Relaxed surfaces of MgB2C2 (Pnnm)

Miller indices refer to the conventional cell with roughly a = 7.2 Å, b = 4.6 Å, c = 2.8 Å. A slab's termination, or an adsorbate's site, needn't be the most stable one. Unless it was free, the lattice is the bulk crystal's, which may come from another functional.

A (100) slab (8 B, 8 C and 4 Mg atoms), relaxed in RPBE:
20
Lattice="4.6686 0 0 0 5.5774 0 0 0 21.6933" pbc="T T F"
Mg 2.357 1.394 7.402
C 3.32 2.797 8.803
B 4.081 4.183 8.833
C 3.32 5.57 8.803
B 4.099 1.394 8.875
B 1.755 2.822 9.126
B 1.755 5.544 9.126
C 0.987 1.394 9.167
C 0.963 4.183 9.245
Mg 0 0 10.847
Mg 0 2.789 10.847
C 3.706 1.394 12.448
C 3.682 4.183 12.526
B 2.914 0.034 12.567
B 2.914 2.755 12.567
B 0.569 4.183 12.819
C 1.349 0.008 12.89
B 0.588 1.394 12.86
C 1.349 2.781 12.89
Mg 2.312 4.183 14.292

A (100) slab with C added as an adsorbate (16 B, 17 C and 8 Mg atoms), relaxed in RPBE with the first 22 atoms held:
41
Lattice="4.6686 5.5774 0 -4.6686 5.5774 0 0 0 21.6933" pbc="T T F"
Mg -2.312 6.972 6.152
Mg 2.357 6.972 6.152
B -0.569 1.394 7.625
C -1.349 2.797 7.553
B -0.588 4.183 7.583
C -1.349 5.57 7.553
C 3.32 5.57 7.553
B -0.569 6.972 7.625
C -1.349 8.374 7.553
B -0.588 9.76 7.583
C 0.987 1.394 7.917
B 1.755 2.822 7.876
B -2.914 5.544 7.876
B 1.755 5.544 7.876
C 0.987 6.972 7.917
B 1.755 8.4 7.876
C 0.963 4.183 7.995
C 0.963 9.76 7.995
Mg 0 0 9.597
Mg 0 2.789 9.597
Mg 0 5.577 9.597
Mg 0 8.366 9.597
C -0.93 1.41 11.236
B -1.754 2.805 11.298
C -0.937 4.189 11.288
C -0.944 6.978 11.276
B -1.722 5.582 11.352
B 2.93 5.583 11.352
C -0.965 9.766 11.383
C -3.271 5.553 11.513
B -1.627 8.343 11.482
C 1.399 8.381 11.546
B 0.62 1.265 11.555
C 1.381 5.633 11.622
B 0.638 7.011 11.573
B 0.64 9.746 11.585
B 0.486 4.375 11.85
C 1.476 2.602 12.06
C 0.987 3.293 13.126
Mg -1.016 2.2 13.482
Mg 2.403 4.927 13.587

A (100) slab with C added as an adsorbate (16 B, 17 C and 8 Mg atoms, net moment 0.2 μB), relaxed in RPBE with the first 22 atoms held:
41
Lattice="4.6686 5.5774 0 -4.6686 5.5774 0 0 0 21.6933" pbc="T T F"
Mg -2.312 6.972 6.152
Mg 2.357 6.972 6.152
B -0.569 1.394 7.625
C -1.349 2.797 7.553
B -0.588 4.183 7.583
C -1.349 5.57 7.553
C 3.32 5.57 7.553
B -0.569 6.972 7.625
C -1.349 8.374 7.553
B -0.588 9.76 7.583
C 0.987 1.394 7.917
B 1.755 2.822 7.876
B -2.914 5.544 7.876
B 1.755 5.544 7.876
C 0.987 6.972 7.917
B 1.755 8.4 7.876
C 0.963 4.183 7.995
C 0.963 9.76 7.995
Mg 0 0 9.597
Mg 0 2.789 9.597
Mg 0 5.577 9.597
Mg 0 8.366 9.597
C -0.942 1.393 11.2
C -0.973 4.196 11.218
B -1.748 2.769 11.279
B -1.756 5.62 11.308
B 2.905 5.599 11.337
C -0.949 6.987 11.253
C -0.98 9.756 11.4
B -1.667 8.333 11.494
B 0.556 1.315 11.642
C -3.291 5.558 11.64
C 1.365 5.64 11.632
B 0.615 7.01 11.578
C 1.391 8.378 11.586
B 0.596 9.754 11.587
B 0.448 4.389 11.852
C 1.459 2.622 12.039
C 0.993 3.4 13.069
Mg -2.202 4.112 13.117
Mg 2.629 4.759 13.451

A (100) slab with C added as an adsorbate (16 B, 17 C and 8 Mg atoms), relaxed in RPBE with the first 22 atoms held:
41
Lattice="4.6686 5.5774 0 -4.6686 5.5774 0 0 0 21.6933" pbc="T T F"
Mg -2.312 6.972 6.152
Mg 2.357 6.972 6.152
B -0.569 1.394 7.625
C -1.349 2.797 7.553
B -0.588 4.183 7.583
C -1.349 5.57 7.553
C 3.32 5.57 7.553
B -0.569 6.972 7.625
C -1.349 8.374 7.553
B -0.588 9.76 7.583
C 0.987 1.394 7.917
B 1.755 2.822 7.876
B -2.914 5.544 7.876
B 1.755 5.544 7.876
C 0.987 6.972 7.917
B 1.755 8.4 7.876
C 0.963 4.183 7.995
C 0.963 9.76 7.995
Mg 0 0 9.597
Mg 0 2.789 9.597
Mg 0 5.577 9.597
Mg 0 8.366 9.597
C -0.93 1.394 11.205
C -0.875 6.992 11.242
B -1.719 2.791 11.345
C -0.908 4.156 11.325
B 2.937 5.599 11.33
B -1.719 8.311 11.345
C -0.956 9.749 11.286
B 0.639 4.161 11.561
C 1.414 5.574 11.624
B 0.667 6.976 11.593
B 0.553 1.428 11.684
C 1.403 2.756 11.661
B -1.403 5.612 11.695
C 1.4 8.369 11.677
B 0.54 9.678 11.725
C -3.514 5.549 12.151
C -2.386 5.479 12.898
Mg 2.334 4.19 13.088
Mg -2.072 3.401 13.57

A (100) slab with C added as an adsorbate (16 B, 17 C and 8 Mg atoms, net moment 0.8 μB), relaxed in RPBE with the first 22 atoms held:
41
Lattice="4.6686 5.5774 0 -4.6686 5.5774 0 0 0 21.6933" pbc="T T F"
Mg -2.312 6.972 6.152
Mg 2.357 6.972 6.152
B -0.569 1.394 7.625
C -1.349 2.797 7.553
B -0.588 4.183 7.583
C -1.349 5.57 7.553
C 3.32 5.57 7.553
B -0.569 6.972 7.625
C -1.349 8.374 7.553
B -0.588 9.76 7.583
C 0.987 1.394 7.917
B 1.755 2.822 7.876
B -2.914 5.544 7.876
B 1.755 5.544 7.876
C 0.987 6.972 7.917
B 1.755 8.4 7.876
C 0.963 4.183 7.995
C 0.963 9.76 7.995
Mg 0 0 9.597
Mg 0 2.789 9.597
Mg 0 5.577 9.597
Mg 0 8.366 9.597
C -1.024 6.957 11.097
C -0.964 1.392 11.25
C -0.978 4.185 11.32
B -1.807 5.523 11.348
B -1.747 2.76 11.375
B 2.918 5.6 11.405
B -1.786 8.393 11.437
C -0.977 9.759 11.374
B 0.58 1.397 11.564
C 1.338 2.791 11.592
B 0.577 4.186 11.58
C -3.326 5.577 11.588
B 0.58 9.76 11.599
C 1.368 5.574 11.703
C 1.382 8.378 11.69
B 0.672 6.975 11.864
C -0.858 7.122 12.485
Mg 2.298 4.079 13.225
Mg -2.32 4.245 13.199

A (100) slab (16 B, 16 C and 8 Mg atoms), relaxed in RPBE with the first 22 atoms held:
40
Lattice="4.6686 5.5774 0 -4.6686 5.5774 0 0 0 21.6933" pbc="T T F"
Mg -2.312 6.972 6.152
Mg 2.357 6.972 6.152
B -0.569 1.394 7.625
C -1.349 2.797 7.553
B -0.588 4.183 7.583
C -1.349 5.57 7.553
C 3.32 5.57 7.553
B -0.569 6.972 7.625
C -1.349 8.374 7.553
B -0.588 9.76 7.583
C 0.987 1.394 7.917
B 1.755 2.822 7.876
B -2.914 5.544 7.876
B 1.755 5.544 7.876
C 0.987 6.972 7.917
B 1.755 8.4 7.876
C 0.963 4.183 7.995
C 0.963 9.76 7.995
Mg 0 0 9.597
Mg 0 2.789 9.597
Mg 0 5.577 9.597
Mg 0 8.366 9.597
C -0.955 1.395 11.203
C -0.955 6.973 11.203
B -1.748 2.756 11.321
C -0.979 4.183 11.276
B -1.747 5.611 11.321
B 2.921 5.611 11.321
B -1.747 8.334 11.322
C -0.979 9.761 11.276
B 0.596 1.395 11.616
C 1.357 2.782 11.645
B 0.578 4.183 11.572
C -3.312 5.585 11.645
C 1.356 5.586 11.645
B 0.595 6.972 11.617
C 1.357 8.359 11.645
B 0.579 9.76 11.572
Mg -2.35 4.184 13.056
Mg 2.318 4.184 13.056
